Relaxed structures: In0.25Ga0.75As/GaAs0.875Sb0.125 on GaAs(001)

Each layer is strained to the substrate's lattice, and an alloy is one quasirandom cell.

A superlattice of the two layers (As45Ga41In7Sb3), relaxed in r2SCAN:
96
Lattice="7.9917 0 0 0 7.9917 0 0 0 34.8707" pbc="T T T"
Ga 4.018 0.004 0.733
Ga 4.036 3.994 0.69
Ga 7.944 4.002 0.692
In 7.973 7.974 0.754
As 1.993 4.001 2.017
As 5.989 3.991 2.204
As 2.103 7.988 2.17
As 5.898 0.007 2.301
In 2.008 2.042 3.702
Ga 5.973 2.018 3.704
In 2.013 5.951 3.71
Ga 5.971 5.976 3.668
As 4.084 2.014 5.24
As 7.897 2.003 5.215
As 4.108 5.977 5.214
As 7.876 5.989 5.183
Ga 4.046 4.009 6.622
Ga 7.936 4.011 6.616
Ga 4.046 7.977 6.617
Ga 7.941 7.976 6.611
As 2.006 4.08 7.946
As 1.998 7.904 7.966
As 5.994 0.004 8.097
As 5.98 3.996 8.078
In 2.021 2.008 9.499
Ga 5.98 2.016 9.491
Ga 2.022 5.978 9.474
Ga 5.984 5.98 9.482
As 7.983 5.907 10.853
As 4.023 5.991 10.939
As 4.114 1.998 11.035
As 7.883 2.092 10.956
Ga 4.049 4.016 12.411
Ga 7.93 4.026 12.405
Ga 4.078 7.969 12.402
In 7.915 7.966 12.409
As 1.991 4.004 13.71
As 2.099 -0.001 13.754
As 5.989 4.023 13.941
As 5.9 7.974 14.037
In 2.012 2.001 15.341
Ga 5.972 2.023 15.403
In 2.017 5.999 15.35
Ga 5.97 5.975 15.441
As 4.06 2.002 16.917
As 7.92 1.981 16.879
As 4.054 5.994 16.932
As 7.928 6.015 16.891
Ga 4.02 0.003 18.341
Ga 7.958 0.003 18.339
Ga 0.051 3.997 18.253
Ga 3.939 3.996 18.298
As 1.995 0.001 19.73
As 1.987 3.998 19.737
As 5.988 0.001 19.8
Sb 6.001 4.002 19.811
Ga 2.003 1.994 21.162
Ga 1.995 6 21.173
Ga 5.985 1.911 21.288
Ga 5.995 6.089 21.302
As 0.027 1.981 22.608
As 3.967 1.982 22.65
As 0.028 6.012 22.651
As 3.967 6.011 22.653
Ga 0.021 0.025 24.042
Ga 0.006 3.972 24.021
Ga 3.976 0.001 24.08
Ga 3.992 3.995 24.058
As 1.977 0.019 25.461
As 6.016 0.018 25.455
As 1.98 3.976 25.465
As 6.015 3.975 25.458
Ga 1.913 6.01 26.818
Ga 6.091 5.994 26.84
Ga 1.99 1.978 26.9
Ga 6.002 1.994 26.922
As 0.019 1.981 28.34
As 3.977 1.956 28.322
As 0.024 6.013 28.334
Sb 3.984 6.014 28.327
Ga 0.088 3.996 29.718
Ga 0.01 0.004 29.805
Ga 3.886 3.89 29.755
Ga 3.991 0.081 29.887
As 1.993 3.976 31.249
Sb 5.981 3.98 31.213
As 1.983 0.017 31.285
As 6.014 0.023 31.261
Ga 1.994 2.01 32.715
Ga 2.021 5.981 32.681
Ga 5.973 6.066 32.713
Ga 6.002 1.934 32.752
As 7.99 2.061 34.113
As 7.986 5.922 34.064
As 4.005 1.98 34.154
As 4.008 6.014 34.155
